Relaxed crystal structures

K2(NO2)(NO3) (P-1), relaxed in r2SCAN:
{"group": "P-1", "cell": {"a": 4.533, "b": 5.22, "c": 13.033, "alpha": 92.96, "beta": 87.78, "gamma": 91.49}, "sites": [["K", "2i", 0.7868, 0.6957, 0.1217], ["K", "2i", 0.7116, 0.234, 0.379], ["N", "2i", 0.3373, 0.168, 0.1174], ["N", "2i", 0.1215, 0.7376, 0.3822], ["O", "2i", 0.2589, 0.3826, 0.089], ["O", "2i", 0.5511, 0.176, 0.1757], ["O", "2i", 0.9115, 0.7273, 0.3216], ["O", "2i", 0.2206, 0.9505, 0.4148], ["O", "2i", 0.2249, 0.535, 0.4112]]}
